Relaxed point defects in ZnBeSe2 (I-42d)

Each is one defect in a periodic cell, named by the atoms that it adds and removes. Nearby atoms may have rearranged, and its site needn't be the most stable one. Unless it was free, the lattice is the bulk crystal's, which may come from another functional.

One Se vacancy (Be12Se23Zn12, charge +2), loosely relaxed in r2SCAN+rVV10:
47
Lattice="2.707 -8.1211 -5.3348 2.707 8.1211 -5.3348 8.1211 -2.707 5.3348" pbc="T T T"
Zn 5.436 -2.727 -8.047
Be 8.397 -0.338 -7.667
Zn 5.099 2.984 -7.709
Se 4.043 -4.224 -6.68
Se 4.07 1.138 -6.68
Se 6.748 -1.22 -6.647
Be 5.7 -5.087 -5.659
Zn 2.73 -2.644 -5.357
Zn 8.134 -2.743 -5.284
Be 5.432 0.007 -5.305
Be 10.816 -0.009 -5.302
Zn 8.111 2.697 -5.302
Be 5.402 5.402 -5.306
Se 6.57 -4.104 -3.965
Se 11.988 -4.091 -3.977
Se 9.637 -1.353 -3.993
Se 4.228 -1.339 -4.002
Se 6.615 1.344 -4.002
Se 4.235 4.036 -4.014
Zn 8.163 -5.448 -2.688
Be 5.4 -2.674 -2.686
Be 10.796 -2.708 -2.683
Zn 2.695 0.031 -2.709
Be 5.448 2.702 -2.692
Zn 8.125 0.003 -2.647
Se 9.454 -3.89 -1.355
Se 1.391 -1.519 -1.35
Se 4.077 1.512 -1.36
Se 9.469 -9.266 -1.338
Se 6.779 -6.919 -1.319
Se 4.084 -3.875 -1.321
Se 6.755 -1.521 -1.343
Se 9.493 1.529 -1.341
Se 6.769 3.902 -1.338
Zn 10.52 5.141 -0.296
Be 8.102 -2.711 -0.026
Zn 5.454 0.019 -0.001
Zn 10.813 -0.015 -0.005
Be 8.112 2.682 -0.023
Se 9.304 -6.717 1.281
Se 6.924 -4.047 1.322
Se 9.296 -1.362 1.305
Se 3.866 -1.3 1.307
Se 6.956 1.339 1.323
Be 8.102 -5.397 2.642
Zn 5.398 -2.698 2.636
Be 8.144 -0.022 2.625

One Se vacancy (Be12Se23Zn12, charge -2), loosely relaxed in r2SCAN+rVV10:
47
Lattice="2.707 -8.1211 -5.3348 2.707 8.1211 -5.3348 8.1211 -2.707 5.3348" pbc="T T T"
Zn 6.142 -0.108 -9.764
Zn 5.346 -2.656 -8.078
Be 7.843 -0.173 -8.13
Se 4.15 1.205 -6.779
Se 4.001 -4.115 -6.738
Se 6.713 -1.284 -6.58
Be 5.318 0 -5.354
Zn 2.766 2.631 -5.42
Be 5.27 -5.181 -5.286
Zn 8.193 -2.701 -5.286
Se 11.973 -3.987 -4.064
Se 6.625 -3.979 -3.987
Se 4.157 -1.329 -3.966
Se 9.648 -1.292 -3.992
Se 6.538 1.369 -3.999
Se 4.199 4.053 -4.021
Zn 3.788 -5.758 -3.668
Zn 8.077 0.023 -2.675
Zn 8.047 -5.432 -2.638
Be 5.368 -2.699 -2.635
Be 10.846 -2.684 -2.648
Zn 2.628 0.016 -2.603
Be 5.34 2.711 -2.642
Se 6.597 -6.997 -1.456
Se 3.994 -4.005 -1.49
Se 6.761 3.89 -1.353
Se 9.416 -3.861 -1.343
Se 1.314 -1.49 -1.253
Se 6.709 -1.478 -1.302
Se 9.458 1.513 -1.327
Se 9.545 -9.309 -1.227
Se 3.924 1.597 -1.243
Be 8.122 -8.059 -0.06
Zn 5.353 -5.392 -0.061
Be 2.716 -2.782 -0.104
Zn 10.729 -5.405 0.044
Be 8.077 -2.695 0.014
Zn 5.325 0.047 0.033
Be 8.111 2.72 0.003
Se 6.898 -4.07 1.332
Se 3.867 -1.42 1.324
Se 9.282 -1.324 1.324
Se 6.892 1.372 1.34
Se 9.299 -6.806 1.351
Be 8.136 -5.43 2.656
Zn 5.484 -2.638 2.743
Be 8.05 -0.004 2.701

One Se vacancy (Be12Se23Zn12, charge +1, atomic moments summing to 0.4 μB), relaxed in r2SCAN+rVV10:
47
Lattice="2.707 -8.1211 -5.3348 2.707 8.1211 -5.3348 8.1211 -2.707 5.3348" pbc="T T T"
Zn 5.402 -2.716 -8.063
Be 8.315 -0.287 -7.756
Se 4.03 -4.212 -6.688
Se 6.736 -1.228 -6.652
Se 4.075 1.155 -6.691
Be 5.616 -5.149 -5.602
Be 5.381 5.388 -5.37
Zn 8.134 -2.735 -5.295
Be 5.402 0.004 -5.318
Be 10.825 0.02 -5.316
Zn 8.081 2.722 -5.336
Zn 2.716 -7.992 -5.205
Se 6.564 -4.096 -3.978
Se 12.012 -4.036 -4.004
Se 9.64 -1.352 -3.997
Se 4.206 -1.346 -3.999
Se 6.601 1.346 -4
Se 4.228 4.044 -4.019
Zn 2.698 -5.535 -2.796
Zn 8.147 -5.45 -2.687
Be 5.365 -2.707 -2.67
Be 10.811 -2.72 -2.665
Zn 2.661 -0.002 -2.68
Zn 8.117 -0.003 -2.653
Be 5.428 2.709 -2.689
Be 10.821 2.742 -2.637
Se 4.008 -3.955 -1.41
Se 4.054 1.512 -1.354
Se 9.484 -9.276 -1.311
Se 6.75 -6.928 -1.34
Se 9.439 -3.891 -1.35
Se 6.735 -1.527 -1.343
Se 1.324 -1.445 -1.261
Se 9.477 1.528 -1.339
Se 6.769 3.903 -1.342
Zn 10.802 -5.381 -0.001
Be 8.092 -2.707 -0.015
Zn 5.439 0.022 0.01
Zn 10.836 -0.01 -0.035
Be 8.136 2.718 -0.024
Se 9.311 -6.748 1.338
Se 6.921 -4.064 1.325
Se 9.301 -1.351 1.302
Se 3.872 -1.341 1.302
Se 6.962 1.357 1.318
Be 8.121 -0.023 2.639
Zn 5.435 -2.695 2.677

One Se vacancy (Be12Se23Zn12, charge -3, atomic moments summing to 0.5 μB), loosely relaxed in r2SCAN+rVV10:
47
Lattice="2.707 -8.1211 -5.3348 2.707 8.1211 -5.3348 8.1211 -2.707 5.3348" pbc="T T T"
Zn 5.51 0.064 -10.212
Zn 5.338 -2.643 -8.058
Be 8.026 -0.011 -7.95
Se 4.047 -4.145 -6.676
Se 4.113 1.207 -6.75
Se 6.716 -1.215 -6.628
Be 5.316 0.021 -5.36
Be 5.433 -5.241 -5.295
Zn 8.154 -2.629 -5.281
Zn 4.382 -6.604 -3.993
Se 11.823 -4.092 -3.996
Se 6.652 -3.939 -3.971
Se 4.178 -1.312 -3.956
Se 9.664 -1.296 -3.956
Se 6.567 1.384 -4.024
Se 4.18 4.079 -4.035
Zn 8.082 0.034 -2.677
Be 5.374 2.734 -2.702
Zn 8.024 -5.406 -2.608
Be 5.356 -2.695 -2.61
Be 10.803 -2.694 -2.582
Zn 2.626 0.021 -2.596
Se 3.986 -3.948 -1.45
Se 6.729 3.93 -1.354
Se 9.469 -9.302 -1.28
Se 6.743 -6.962 -1.27
Se 9.406 -3.872 -1.276
Se 1.279 -1.502 -1.296
Se 6.72 -1.463 -1.294
Se 9.43 1.539 -1.321
Se 4.015 1.612 -1.341
Zn 5.349 -5.341 -0.077
Be 2.708 -2.742 -0.111
Zn 10.86 -0.066 -0.085
Be 8.062 -2.683 0.044
Zn 5.291 0.047 0.025
Be 8.02 2.691 0.003
Be 8.188 -8.039 0.061
Zn 10.755 -5.435 0.088
Se 3.795 -1.345 1.323
Se 9.271 -1.305 1.347
Se 9.365 -6.812 1.438
Se 6.883 -4.049 1.355
Se 6.841 1.35 1.367
Be 8.152 -5.431 2.634
Zn 5.404 -2.612 2.678
Be 8.073 0.016 2.731

One Zn vacancy (Be12Se24Zn11, charge -2), relaxed in r2SCAN+rVV10:
47
Lattice="2.707 -8.1211 -5.3348 2.707 8.1211 -5.3348 8.1211 -2.707 5.3348" pbc="T T T"
Zn 5.336 -2.643 -8.07
Se 4.082 -4.223 -6.677
Se 6.76 -1.175 -6.692
Se 4.065 1.182 -6.687
Zn 8.125 -2.691 -5.364
Be 5.41 -0.004 -5.352
Be 5.383 -5.46 -5.294
Zn 2.713 -2.737 -5.33
Zn 2.711 2.688 -5.327
Se 4.201 -6.852 -4.1
Se 12.045 -3.989 -4.084
Se 6.615 -4.052 -4.015
Se 4.23 -1.355 -4
Se 9.643 -1.35 -4.012
Se 6.608 1.359 -4.009
Se 4.222 4.058 -3.999
Zn 2.781 -5.492 -2.762
Be 5.389 -8.071 -2.735
Zn 8.122 -5.421 -2.662
Be 10.86 -2.768 -2.723
Be 5.416 -2.722 -2.674
Zn 8.142 0.005 -2.663
Be 5.408 2.71 -2.668
Zn 2.637 -0.069 -2.608
Se 4.057 -3.913 -1.353
Se 9.548 -9.342 -1.26
Se 6.766 -6.94 -1.336
Se 9.479 -3.897 -1.33
Se 1.299 -1.495 -1.259
Se 6.773 -1.526 -1.333
Se 4.052 1.512 -1.348
Se 9.478 1.522 -1.322
Se 6.78 3.893 -1.344
Be 8.173 -8.149 -0.063
Be 2.67 -2.695 -0.062
Zn 5.439 -5.393 -0.004
Be 8.126 -2.722 0.014
Zn 5.391 -0.005 0.012
Be 8.144 2.746 0.054
Se 9.309 -6.784 1.338
Se 3.895 -1.379 1.329
Se 9.298 -1.355 1.345
Se 6.928 1.346 1.329
Se 6.947 -4.063 1.357
Be 8.196 -5.398 2.715
Zn 5.476 -2.629 2.733
Be 8.063 -0.024 2.719

One Be vacancy (Be11Se24Zn12, charge -2), relaxed in r2SCAN+rVV10:
47
Lattice="2.707 -8.1211 -5.3348 2.707 8.1211 -5.3348 8.1211 -2.707 5.3348" pbc="T T T"
Zn 5.417 -0.004 -10.653
Zn 5.486 -2.657 -7.979
Be 8.117 -0.066 -8.01
Zn 5.348 2.645 -7.956
Se 4.068 -4.208 -6.676
Se 6.769 -1.135 -6.694
Se 4.045 1.134 -6.675
Zn 8.063 -2.644 -5.407
Zn 2.751 2.661 -5.411
Be 5.413 -5.415 -5.345
Zn 2.751 -2.667 -5.257
Be 10.801 0.01 -5.334
Zn 8.064 2.655 -5.264
Be 5.415 5.375 -5.338
Se 4.234 -6.767 -4.006
Se 6.6 -4.057 -4.011
Se 12.002 -4.046 -3.992
Se 4.272 -1.363 -3.995
Se 9.602 -1.342 -4.026
Se 6.557 1.343 -3.996
Se 4.223 4.041 -4.006
Zn 8.113 -5.398 -2.659
Be 5.346 -2.717 -2.677
Be 10.816 -2.632 -2.667
Zn 2.763 -0.069 -2.708
Zn 8.081 0.066 -2.708
Be 5.481 2.699 -2.687
Be 10.826 2.698 -2.662
Zn 8.125 5.405 -2.664
Se 9.473 -9.297 -1.331
Se 6.762 -6.931 -1.346
Se 4.051 -3.935 -1.327
Se 9.478 -3.892 -1.33
Se 1.356 -1.528 -1.324
Se 6.785 -1.536 -1.347
Se 4.059 1.529 -1.348
Se 9.47 1.532 -1.319
Se 6.775 3.911 -1.308
Be 8.13 -2.704 0
Zn 5.431 -0.001 -0.045
Be 8.131 2.723 0.005
Se 9.3 -6.766 1.327
Se 6.942 -4.067 1.331
Se 3.925 -1.362 1.297
Se 9.326 -1.353 1.338
Se 6.937 1.35 1.332
Be 8.144 0 2.666

One Be vacancy (Be11Se24Zn12, charge -1, atomic moments summing to 0.7 μB), relaxed in r2SCAN+rVV10:
47
Lattice="2.707 -8.1211 -5.3348 2.707 8.1211 -5.3348 8.1211 -2.707 5.3348" pbc="T T T"
Zn 5.418 0.001 -10.659
Zn 5.434 -2.687 -8
Be 8.125 -0.024 -8.02
Zn 5.388 2.688 -7.994
Se 4.061 -4.213 -6.672
Se 6.755 -1.148 -6.74
Se 4.056 1.163 -6.723
Be 5.419 -5.411 -5.353
Zn 8.061 -2.645 -5.369
Zn 2.748 -2.677 -5.252
Be 10.81 0 -5.336
Zn 2.75 2.661 -5.342
Zn 8.078 2.668 -5.259
Be 5.414 5.387 -5.333
Se 4.237 -6.759 -4.018
Se 6.6 -4.051 -4.013
Se 12 -4.057 -4.01
Se 4.281 -1.354 -4.028
Se 9.605 -1.332 -4.007
Se 6.553 1.351 -4.019
Se 4.241 4.042 -3.993
Zn 8.114 -5.403 -2.659
Be 5.35 -2.705 -2.673
Be 10.813 -2.687 -2.672
Zn 2.769 -0.081 -2.711
Zn 8.058 0.067 -2.697
Be 5.476 2.687 -2.665
Be 10.829 2.701 -2.647
Se 9.48 -9.298 -1.335
Se 6.763 -6.926 -1.336
Se 4.056 -3.921 -1.322
Se 9.478 -3.902 -1.329
Se 1.359 -1.525 -1.321
Se 6.779 -1.539 -1.343
Se 4.056 1.523 -1.349
Se 9.479 1.509 -1.319
Se 6.771 3.917 -1.31
Be 8.133 -2.709 0.003
Zn 5.422 -0.001 -0.039
Be 8.122 2.705 0.011
Se 9.288 -6.765 1.329
Se 6.947 -4.065 1.337
Se 3.92 -1.363 1.311
Se 9.326 -1.365 1.345
Se 6.929 1.348 1.332
Zn 5.425 -2.712 2.672
Be 8.14 0.004 2.667

One interstitial Se atom (Be12Se25Zn12, charge -2), loosely relaxed in r2SCAN+rVV10:
49
Lattice="2.707 -8.1211 -5.3348 2.707 8.1211 -5.3348 8.1211 -2.707 5.3348" pbc="T T T"
Zn 5.32 -2.68 -8.046
Se 6.711 -1.192 -6.738
Se 4.067 -4.241 -6.607
Se 3.986 1.311 -6.643
Zn 8.075 -2.744 -5.455
Be 5.281 -0.046 -5.464
Be 5.433 -5.429 -5.32
Zn 13.468 -2.763 -5.259
Be 5.49 5.35 -5.269
Zn 8.108 2.668 -5.228
Zn 3.055 2.613 -4.911
Se 6.494 1.201 -4.158
Se 9.558 -1.352 -4.137
Se 4.233 -6.776 -4.001
Se 6.61 -4.048 -4.011
Se 4.196 -1.382 -4.025
Se 11.833 -3.68 -3.769
Se 4.766 3.971 -3.747
Zn 7.965 -0.186 -2.908
Be 10.757 2.687 -2.754
Be 5.411 -8.12 -2.67
Zn 2.714 -5.391 -2.668
Zn 8.135 -5.391 -2.659
Be 5.405 -2.722 -2.684
Be 10.655 -2.44 -2.588
Zn 2.696 -0.083 -2.578
Be 5.723 2.551 -2.568
Zn 8.123 5.379 -2.606
Se 9.029 1.665 -2.07
Se 9.494 -9.302 -1.327
Se 6.762 -6.913 -1.335
Se 4.096 -3.902 -1.347
Se 9.434 -3.826 -1.31
Se 1.342 -1.586 -1.284
Se 6.725 -1.508 -1.346
Se 4.104 1.504 -1.318
Se 6.863 3.868 -1.189
Be 8.114 -8.117 -0.032
Zn 10.796 -5.416 -0.022
Be 8.111 -2.634 -0.007
Zn 5.436 0.029 0.052
Be 8.284 2.642 0.055
Se 10.223 1.974 0.499
Se 9.304 -6.772 1.307
Se 6.943 -3.956 1.264
Se 9.332 -1.408 1.407
Se 3.942 -1.334 1.369
Se 6.94 1.359 1.382
Be 8.15 -0.002 2.685

One interstitial Se atom (Be12Se25Zn12, charge -1, atomic moments summing to 0.6 μB), loosely relaxed in r2SCAN+rVV10:
49
Lattice="2.707 -8.1211 -5.3348 2.707 8.1211 -5.3348 8.1211 -2.707 5.3348" pbc="T T T"
Zn 5.392 -0.064 -10.617
Zn 5.392 -2.776 -8.198
Be 8.109 -0.022 -7.97
Se 4.122 -4.239 -6.685
Se 6.706 -1.226 -6.723
Se 4.01 1.303 -6.634
Zn 8.079 -2.765 -5.438
Zn 2.773 -2.682 -5.415
Be 5.321 -0.036 -5.43
Be 5.423 -5.424 -5.306
Be 5.478 5.361 -5.286
Zn 8.149 2.674 -5.189
Zn 2.94 2.559 -4.942
Se 9.6 -1.404 -4.113
Se 6.472 1.275 -4.106
Se 4.234 -6.786 -3.982
Se 6.594 -4.045 -3.983
Se 4.214 -1.36 -4.004
Se 4.56 4 -3.786
Se 11.92 -3.77 -3.739
Zn 7.984 -0.183 -2.91
Zn 2.736 -5.383 -2.652
Be 5.412 -2.699 -2.658
Zn 8.039 -5.374 -2.553
Be 10.708 -2.491 -2.565
Zn 2.717 -0.073 -2.568
Zn 8.149 5.347 -2.611
Be 5.597 2.591 -2.536
Se 9.162 1.74 -2.356
Se 9.488 -9.34 -1.296
Se 6.736 -6.952 -1.27
Se 4.111 -3.903 -1.311
Se 9.456 -3.821 -1.305
Se 1.366 -1.592 -1.298
Se 6.745 -1.454 -1.335
Se 4.085 1.499 -1.279
Se 6.869 3.819 -1.19
Be 8.134 -8.133 -0.001
Be 8.15 -2.576 -0.041
Zn 5.418 0.025 0.09
Se 9.946 1.862 0.087
Be 8.077 2.827 0.429
Se 9.423 -6.769 1.23
Se 6.999 -3.892 1.214
Se 3.929 -1.368 1.395
Se 9.32 -1.409 1.45
Se 6.848 1.357 1.521
Be 8.226 -5.357 2.42
Be 8.129 -0.02 2.736

One interstitial Zn atom (Be12Se24Zn13, charge +2), loosely relaxed in r2SCAN+rVV10:
49
Lattice="2.707 -8.1211 -5.3348 2.707 8.1211 -5.3348 8.1211 -2.707 5.3348" pbc="T T T"
Zn 5.425 -0.015 -10.642
Zn 5.417 -2.706 -8.038
Zn 5.398 2.713 -7.997
Se 4.066 -4.203 -6.678
Se 6.736 -1.164 -6.705
Se 4.065 1.184 -6.671
Zn 8.135 -2.545 -5.36
Be 5.409 0.012 -5.353
Be 5.316 -5.422 -5.344
Zn 2.704 -2.728 -5.309
Be 10.831 0.014 -5.308
Zn 2.719 2.692 -5.349
Zn 8.116 2.716 -5.325
Be 5.409 5.388 -5.345
Zn 8.123 -5.406 -5.212
Se 4.219 -6.762 -3.991
Se 12.007 -4.054 -3.998
Se 6.589 -4.034 -3.991
Se 4.253 -1.369 -4.013
Se 9.663 -1.343 -3.983
Se 6.606 1.343 -4.023
Se 4.218 4.056 -4.022
Zn 2.588 -0.16 -2.782
Be 5.417 2.703 -2.777
Be 5.403 -8.103 -2.671
Be 10.842 -2.702 -2.665
Zn 8.13 0.02 -2.686
Be 10.826 2.694 -2.657
Be 5.343 -2.625 -2.565
Zn 8.128 -5.408 -2.45
Se 4.01 1.486 -1.405
Se 6.815 3.936 -1.402
Se 9.483 -9.3 -1.29
Se 6.748 -6.96 -1.305
Se 4.058 -3.897 -1.328
Se 9.511 -3.865 -1.298
Se 1.335 -1.547 -1.308
Se 6.809 -1.531 -1.346
Se 9.484 1.503 -1.343
Be 8.124 -2.718 0.017
Zn 5.397 -0.129 -0.026
Be 8.223 2.71 -0.024
Se 9.303 -6.759 1.346
Se 6.945 -4.075 1.332
Se 3.86 -1.355 1.336
Se 9.302 -1.341 1.337
Se 6.955 1.33 1.345
Zn 5.54 -2.567 2.544
Be 8.191 -0.09 2.779

One interstitial Be atom (Be13Se24Zn12, charge +2), relaxed in r2SCAN+rVV10:
49
Lattice="2.707 -8.1211 -5.3348 2.707 8.1211 -5.3348 8.1211 -2.707 5.3348" pbc="T T T"
Zn 5.433 -2.685 -7.979
Se 4.083 -4.208 -6.651
Se 6.787 -1.171 -6.663
Se 4.105 1.177 -6.689
Be 5.445 0.008 -5.351
Zn 2.724 -8.1 -5.31
Be 5.4 -5.399 -5.312
Zn 2.717 -2.715 -5.315
Zn 8.148 -2.679 -5.35
Zn 2.886 2.69 -5.314
Se 4.249 -6.758 -3.991
Se 6.617 -4.019 -4.011
Se 12.041 -4.043 -3.982
Se 9.684 -1.365 -4.011
Se 4.241 -1.328 -4.013
Se 6.598 1.384 -4.016
Se 4.263 4.09 -3.97
Zn 8.151 0.019 -2.835
Be 5.413 -8.112 -2.663
Zn 2.751 -5.395 -2.658
Be 5.361 -2.725 -2.736
Be 10.849 -2.703 -2.665
Be 5.454 2.733 -2.663
Zn 8 -5.311 -2.548
Zn 2.821 -0.071 -2.55
Se 9.486 -9.304 -1.313
Se 6.781 -6.948 -1.323
Se 4.096 -3.856 -1.327
Se 9.499 -3.89 -1.323
Se 1.348 -1.523 -1.322
Se 6.833 -1.444 -1.274
Se 9.443 1.462 -1.259
Se 4.063 1.579 -1.335
Se 6.794 3.906 -1.324
Be 8.128 0.029 -0.057
Be 8.144 -8.114 0.003
Zn 5.427 -5.411 -0.015
Be 8.146 -2.774 0.027
Be 2.726 -2.706 0.002
Zn 5.276 0.028 0.038
Be 8.13 2.791 0.029
Se 9.326 -6.772 1.346
Se 6.934 -4.069 1.346
Se 9.317 -1.319 1.339
Se 6.948 1.346 1.343
Se 3.884 -1.365 1.363
Be 8.224 -5.353 2.578
Zn 5.431 -2.689 2.688
Be 8.132 0.011 2.765

One interstitial Be atom (Be13Se24Zn12, charge +1, atomic moments summing to 0.5 μB), relaxed in r2SCAN+rVV10:
49
Lattice="2.707 -8.1211 -5.3348 2.707 8.1211 -5.3348 8.1211 -2.707 5.3348" pbc="T T T"
Zn 5.432 -2.688 -7.978
Se 4.072 -4.206 -6.662
Se 6.789 -1.172 -6.658
Se 4.11 1.172 -6.682
Zn 2.731 -8.104 -5.314
Be 5.407 -5.392 -5.32
Zn 2.726 -2.691 -5.319
Zn 8.141 -2.687 -5.335
Be 5.445 -0.006 -5.34
Zn 2.87 2.687 -5.308
Be 5.426 5.414 -5.315
Se 4.255 -6.756 -3.987
Se 6.587 -3.997 -4.007
Se 12.035 -4.045 -3.98
Se 9.69 -1.365 -4.008
Se 4.269 -1.349 -4.002
Se 6.594 1.389 -4.011
Se 4.267 4.074 -3.955
Zn 8.146 0.015 -2.831
Zn 2.752 -5.393 -2.654
Be 5.373 -2.715 -2.726
Be 5.422 -8.103 -2.642
Zn 8.022 -5.351 -2.638
Be 10.84 -2.714 -2.646
Zn 2.758 -0.07 -2.637
Be 5.433 2.708 -2.633
Se 9.502 -9.294 -1.328
Se 6.773 -6.935 -1.292
Se 4.094 -3.856 -1.314
Se 9.483 -3.892 -1.32
Se 1.348 -1.544 -1.295
Se 6.822 -1.451 -1.276
Se 9.471 1.482 -1.286
Se 4.044 1.552 -1.324
Se 6.79 3.902 -1.317
Be 8.135 0.045 -0.092
Be 8.148 -8.11 0.002
Zn 5.44 -5.392 0.015
Be 8.161 -2.757 0.024
Zn 5.282 0.037 0.038
Be 8.132 2.774 0.028
Se 9.336 -6.765 1.345
Se 9.331 -1.316 1.327
Se 6.937 1.357 1.334
Se 6.954 -4.049 1.362
Se 3.885 -1.355 1.372
Be 8.206 -5.374 2.609
Zn 5.432 -2.687 2.692
Be 8.143 0.024 2.699

Zn in place of one Se atom (Be12Se23Zn13, charge +2), relaxed in r2SCAN+rVV10:
48
Lattice="2.707 -8.1211 -5.3348 2.707 8.1211 -5.3348 8.1211 -2.707 5.3348" pbc="T T T"
Zn 5.434 -2.717 -8.05
Zn 5.199 2.872 -7.827
Be 8.332 -0.286 -7.719
Se 4.035 -4.21 -6.693
Se 4.059 1.151 -6.67
Se 6.738 -1.218 -6.637
Be 5.638 -5.127 -5.618
Zn 8.149 -2.734 -5.3
Be 5.416 0.01 -5.302
Be 10.821 -0.005 -5.303
Zn 8.097 2.702 -5.305
Be 5.39 5.405 -5.315
Zn 4.284 -6.758 -3.971
Se 6.572 -4.094 -3.972
Se 11.996 -4.07 -3.98
Se 9.639 -1.35 -3.992
Se 4.22 -1.343 -4.002
Se 6.606 1.345 -3.992
Se 4.233 4.041 -4.011
Zn 8.165 -5.446 -2.683
Be 5.391 -2.68 -2.679
Be 10.8 -2.707 -2.673
Zn 2.69 0.026 -2.707
Be 5.441 2.713 -2.688
Be 10.806 2.729 -2.665
Zn 8.123 0.003 -2.645
Se 9.451 -3.887 -1.352
Se 4.064 1.514 -1.351
Se 9.465 -9.261 -1.344
Se 6.767 -6.92 -1.325
Se 4.067 -3.89 -1.336
Se 1.383 -1.503 -1.332
Se 6.752 -1.523 -1.342
Se 9.488 1.53 -1.34
Se 6.772 3.899 -1.337
Zn 10.618 5.26 -0.187
Zn 10.832 -5.358 -0.017
Be 8.101 -2.708 -0.021
Zn 5.453 0.018 -0.001
Zn 10.813 0.001 -0.002
Be 8.125 2.694 -0.024
Se 9.304 -6.727 1.295
Se 6.926 -4.058 1.32
Se 9.296 -1.356 1.306
Se 3.871 -1.315 1.312
Se 6.957 1.351 1.32
Be 8.136 -0.015 2.625
Zn 5.417 -2.715 2.658

Zn in place of one Se atom (Be12Se23Zn13, charge +4), loosely relaxed in r2SCAN+rVV10:
48
Lattice="2.707 -8.1211 -5.3348 2.707 8.1211 -5.3348 8.1211 -2.707 5.3348" pbc="T T T"
Zn 5.417 -2.721 -8.001
Zn 5.082 2.982 -7.692
Be 8.383 -0.327 -7.549
Se 4.064 1.139 -6.675
Se 4.019 -4.205 -6.644
Se 6.72 -1.215 -6.615
Be 5.685 -4.98 -5.617
Be 5.413 0.029 -5.301
Be 10.786 0.008 -5.27
Zn 8.073 2.692 -5.315
Be 5.397 5.323 -5.274
Zn 8.104 -2.699 -5.23
Se 4.24 -1.348 -4.008
Se 9.637 -1.341 -3.972
Se 6.611 1.338 -3.981
Se 4.191 4.032 -3.998
Se 6.561 -4.08 -3.917
Se 11.962 -4.101 -3.925
Zn 2.7 0.061 -2.914
Be 10.636 2.619 -2.822
Be 5.597 2.849 -2.826
Be 5.373 -2.67 -2.659
Be 10.774 -2.694 -2.655
Zn 8.145 -5.402 -2.638
Zn 8.129 -0.002 -2.636
Zn 8.245 5.317 -2.516
Se 9.468 -9.22 -1.308
Se 6.775 -6.896 -1.291
Se 4.059 -3.869 -1.305
Se 9.45 -3.869 -1.321
Se 1.353 -1.49 -1.315
Se 6.753 -1.529 -1.348
Se 9.468 1.545 -1.326
Se 4.079 1.557 -1.311
Se 6.739 3.915 -1.286
Zn 10.426 5.189 -0.212
Zn 2.734 0.029 -0.145
Zn 10.817 -5.336 -0.001
Be 8.099 -2.698 -0.028
Zn 5.624 0.011 0.045
Zn 10.81 -0.025 -0.047
Be 8.109 2.689 0.01
Se 9.295 -6.713 1.305
Se 6.89 -4.034 1.301
Se 9.256 -1.314 1.29
Se 3.896 -1.33 1.409
Se 6.96 1.393 1.393
Be 8.153 0.009 2.652

Zn in place of one Se atom (Be12Se23Zn13, charge -2), relaxed in r2SCAN+rVV10:
48
Lattice="2.707 -8.1211 -5.3348 2.707 8.1211 -5.3348 8.1211 -2.707 5.3348" pbc="T T T"
Zn 5.401 -2.669 -8.087
Zn 5.935 1.452 -8.022
Be 7.999 0.203 -7.682
Se 4.09 -4.197 -6.74
Se 6.753 -1.275 -6.58
Se 4.018 1.076 -6.604
Be 5.602 -5.37 -5.569
Zn 8.192 -2.726 -5.272
Be 5.374 -0.084 -5.276
Zn 2.657 -7.741 -5.052
Zn 4.785 -6.887 -4.348
Se 6.664 1.334 -4.074
Se 4.252 4.09 -4.074
Se 6.636 -4.062 -4.033
Se 11.936 -4.08 -4.05
Se 4.189 -1.403 -3.956
Se 9.703 -1.364 -3.965
Be 5.507 2.732 -2.814
Zn 8.068 -5.467 -2.684
Be 5.376 -2.783 -2.658
Zn 8.124 -0.03 -2.678
Be 10.801 -2.802 -2.631
Zn 2.653 -0.001 -2.65
Se 4.185 1.567 -1.549
Se 9.416 -9.243 -1.411
Se 3.99 -3.974 -1.428
Se 9.462 1.528 -1.37
Se 6.789 3.936 -1.411
Se 9.43 -3.958 -1.315
Se 6.74 -1.537 -1.341
Se 1.264 -1.441 -1.304
Se 6.844 -6.919 -1.187
Zn 5.414 -5.315 -0.055
Be 2.693 -2.679 -0.133
Be 8.089 2.711 -0.05
Be 8.1 -2.717 -0.011
Zn 5.334 0.022 -0.045
Zn 10.842 0.027 -0.036
Be 8.227 -8.068 0.085
Zn 10.793 -5.507 0.05
Se 6.917 -4.018 1.349
Se 9.296 -1.325 1.291
Se 3.721 -1.212 1.293
Se 6.894 1.349 1.272
Se 9.415 -6.848 1.466
Be 8.184 -5.413 2.632
Zn 5.348 -2.581 2.582
Be 8.106 0.027 2.635

Zn in place of one Se atom (Be12Se23Zn13, charge -4), relaxed in r2SCAN+rVV10:
48
Lattice="2.707 -8.1211 -5.3348 2.707 8.1211 -5.3348 8.1211 -2.707 5.3348" pbc="T T T"
Zn 5.41 -2.664 -8.12
Be 8.145 -0.133 -7.964
Se 4.027 -4.172 -6.814
Se 4.105 1.154 -6.727
Se 6.771 -1.287 -6.637
Be 5.343 -5.409 -5.486
Be 5.414 -0.043 -5.389
Zn 8.161 -2.741 -5.291
Zn 3.106 -7.998 -5.151
Se 11.986 -4.084 -4.123
Se 6.677 1.321 -4.081
Se 4.229 4.038 -4.11
Zn 4.626 -6.783 -3.979
Se 6.617 -4.024 -4.018
Se 4.235 -1.37 -4.023
Se 9.712 -1.387 -3.991
Zn 3.137 -5.516 -2.877
Be 5.482 2.713 -2.816
Zn 8.056 -5.463 -2.658
Be 10.883 -2.786 -2.692
Zn 2.691 0.005 -2.684
Be 5.499 -2.665 -2.634
Zn 8.115 -0.092 -2.646
Se 4.087 1.621 -1.588
Se 9.473 -3.92 -1.353
Se 1.407 -1.61 -1.423
Se 9.473 1.493 -1.365
Se 6.793 3.854 -1.372
Se 9.541 -9.364 -1.341
Se 4.143 -3.845 -1.301
Se 6.728 -1.46 -1.272
Se 6.861 -7.066 -1.234
Zn 5.486 -5.449 -0.097
Be 8.097 -2.692 -0.084
Zn 10.842 -0.084 -0.075
Be 8.254 -8.182 0.029
Zn 10.832 -5.465 -0.012
Be 2.757 -2.718 -0.042
Be 8.04 2.633 0.014
Zn 4.12 0.787 0.765
Se 6.754 1.28 1.243
Se 7.026 -4.133 1.291
Se 9.267 -1.352 1.288
Se 9.399 -6.853 1.37
Se 3.926 -1.586 1.43
Be 8.207 -5.501 2.615
Be 8.007 0.02 2.602
Zn 5.549 -2.783 2.672
